Relaxed crystal structures

TaMoCrC (P4/nmm), relaxed in r2SCAN:
{"group": "P4/nmm", "origin": 2, "cell": {"a": 2.985, "c": 11.766}, "sites": [["Ta", "2c", 0.25, 0.25, 0.0951], ["Mo", "2c", 0.25, 0.25, 0.7051], ["Cr", "2c", 0.25, 0.25, 0.4468], ["C", "2c", 0.25, 0.25, 0.2728]]}

TaMoCrC (P4/nmm), relaxed in r2SCAN:
{"group": "P4/nmm", "origin": 2, "cell": {"a": 3.13, "c": 21.248}, "sites": [["Ta", "2c", 0.25, 0.25, 0.0549], ["C", "2c", 0.25, 0.25, 0.9472], ["Ta", "2c", 0.25, 0.25, 0.8416], ["C", "2c", 0.25, 0.25, 0.1553], ["Mo", "2c", 0.25, 0.25, 0.2541], ["Mo", "2c", 0.25, 0.25, 0.6773], ["Cr", "2c", 0.25, 0.25, 0.3963], ["Cr", "2c", 0.25, 0.25, 0.5344]]}

TaMoCrC (P63mc), relaxed in r2SCAN:
{"group": "P6_3mc", "cell": {"a": 3.04, "c": 14.052}, "sites": [["Ta", "2b", "1/3", "2/3", 0.0965], ["Mo", "2b", "1/3", "2/3", 0.4256], ["Cr", "2b", "1/3", "2/3", 0.7621], ["C", "2a", 0, 0, 0.0079]]}

TaMoCrC (P4/nmm), relaxed in r2SCAN:
{"group": "P4/nmm", "origin": 2, "cell": {"a": 3.129, "c": 106.069}, "sites": [["Ta", "2c", 0.25, 0.25, 0.0107], ["Ta", "2c", 0.25, 0.25, 0.9684], ["Ta", "2c", 0.25, 0.25, 0.0528], ["Ta", "2c", 0.25, 0.25, 0.9258], ["Ta", "2c", 0.25, 0.25, 0.0949], ["Ta", "2c", 0.25, 0.25, 0.8836], ["Ta", "2c", 0.25, 0.25, 0.1376], ["Ta", "2c", 0.25, 0.25, 0.8419], ["Ta", "2c", 0.25, 0.25, 0.1799], ["Ta", "2c", 0.25, 0.25, 0.7989], ["C", "2c", 0.25, 0.25, 0.9895], ["C", "2c", 0.25, 0.25, 0.0318], ["C", "2c", 0.25, 0.25, 0.9471], ["C", "2c", 0.25, 0.25, 0.0739], ["C", "2c", 0.25, 0.25, 0.9047], ["C", "2c", 0.25, 0.25, 0.1162], ["C", "2c", 0.25, 0.25, 0.8627], ["C", "2c", 0.25, 0.25, 0.1587], ["C", "2c", 0.25, 0.25, 0.8202], ["C", "2c", 0.25, 0.25, 0.2002], ["Mo", "2c", 0.25, 0.25, 0.2201], ["Mo", "2c", 0.25, 0.25, 0.766], ["Mo", "2c", 0.25, 0.25, 0.2494], ["Mo", "2c", 0.25, 0.25, 0.7361], ["Mo", "2c", 0.25, 0.25, 0.2792], ["Mo", "2c", 0.25, 0.25, 0.7061], ["Mo", "2c", 0.25, 0.25, 0.3091], ["Mo", "2c", 0.25, 0.25, 0.6763], ["Mo", "2c", 0.25, 0.25, 0.3389], ["Mo", "2c", 0.25, 0.25, 0.6466], ["Cr", "2c", 0.25, 0.25, 0.3678], ["Cr", "2c", 0.25, 0.25, 0.6181], ["Cr", "2c", 0.25, 0.25, 0.3957], ["Cr", "2c", 0.25, 0.25, 0.5904], ["Cr", "2c", 0.25, 0.25, 0.4235], ["Cr", "2c", 0.25, 0.25, 0.5626], ["Cr", "2c", 0.25, 0.25, 0.4513], ["Cr", "2c", 0.25, 0.25, 0.5348], ["Cr", "2c", 0.25, 0.25, 0.4791], ["Cr", "2c", 0.25, 0.25, 0.507]]}

TaMoC (P4/nmm), relaxed in r2SCAN:
{"group": "P4/nmm", "origin": 2, "cell": {"a": 3.158, "c": 15.32}, "sites": [["Ta", "2c", 0.25, 0.25, 0.0754], ["C", "2c", 0.25, 0.25, 0.927], ["Ta", "2c", 0.25, 0.25, 0.7811], ["C", "2c", 0.25, 0.25, 0.2143], ["Mo", "2c", 0.25, 0.25, 0.3508], ["Mo", "2c", 0.25, 0.25, 0.5538]]}

TaMoCrC (P4mm), relaxed in r2SCAN:
{"group": "P4mm", "cell": {"a": 3.128, "c": 21.251}, "sites": [["Ta", "1a", 0, 0, 0], ["C", "1b", 0.5, 0.5, -0.0005], ["Ta", "1b", 0.5, 0.5, 0.1017], ["C", "1a", 0, 0, 0.1034], ["Ta", "1a", 0, 0, 0.2103], ["C", "1b", 0.5, 0.5, 0.2094], ["Ta", "1b", 0.5, 0.5, 0.3156], ["C", "1a", 0, 0, 0.311], ["Mo", "1a", 0, 0, 0.4105], ["Mo", "1b", 0.5, 0.5, 0.4799], ["Mo", "1a", 0, 0, 0.5571], ["Mo", "1b", 0.5, 0.5, 0.6285], ["Cr", "1a", 0, 0, 0.7014], ["Cr", "1b", 0.5, 0.5, 0.7702], ["Cr", "1a", 0, 0, 0.8417], ["Cr", "1b", 0.5, 0.5, 0.9046]]}

TaMoCrC (P21/c), relaxed in r2SCAN:
{"group": "P2_1/c", "cell": {"a": 7.219, "b": 5.106, "c": 5.435, "beta": 89.56}, "sites": [["Ta", "4e", 0.0668, 0.3619, 0.2081], ["Mo", "4e", 0.4399, 0.3297, 0.1793], ["Cr", "4e", 0.2596, 0.8231, 0.0381], ["C", "4e", 0.2498, 0.4613, 0.8649]]}

TaMoCrC (P4/nmm), relaxed in r2SCAN:
{"group": "P4/nmm", "origin": 2, "cell": {"a": 3.073, "c": 22.262}, "sites": [["Mo", "2c", 0.25, 0.25, 0.0532], ["C", "2c", 0.25, 0.25, 0.9512], ["Mo", "2c", 0.25, 0.25, 0.8576], ["C", "2c", 0.25, 0.25, 0.15], ["Ta", "2c", 0.25, 0.25, 0.2432], ["Ta", "2c", 0.25, 0.25, 0.6704], ["Cr", "2c", 0.25, 0.25, 0.4009], ["Cr", "2c", 0.25, 0.25, 0.5329]]}

TaMoCrC (P4/nmm), relaxed in r2SCAN:
{"group": "P4/nmm", "origin": 2, "cell": {"a": 3.128, "c": 41.88}, "sites": [["Ta", "2c", 0.25, 0.25, 0.0614], ["Ta", "2c", 0.25, 0.25, 0.2375], ["Ta", "2c", 0.25, 0.25, 0.7102], ["Ta", "2c", 0.25, 0.25, 0.8868], ["Mo", "2c", 0.25, 0.25, 0.4059], ["Mo", "2c", 0.25, 0.25, 0.4814], ["Mo", "2c", 0.25, 0.25, 0.5571], ["Mo", "2c", 0.25, 0.25, 0.6329], ["Cr", "2c", 0.25, 0.25, 0.161], ["Cr", "2c", 0.25, 0.25, 0.3351], ["Cr", "2c", 0.25, 0.25, 0.8113], ["Cr", "2c", 0.25, 0.25, 0.986], ["C", "2c", 0.25, 0.25, 0.113], ["C", "2c", 0.25, 0.25, 0.2882], ["C", "2c", 0.25, 0.25, 0.7628], ["C", "2c", 0.25, 0.25, 0.9382]]}
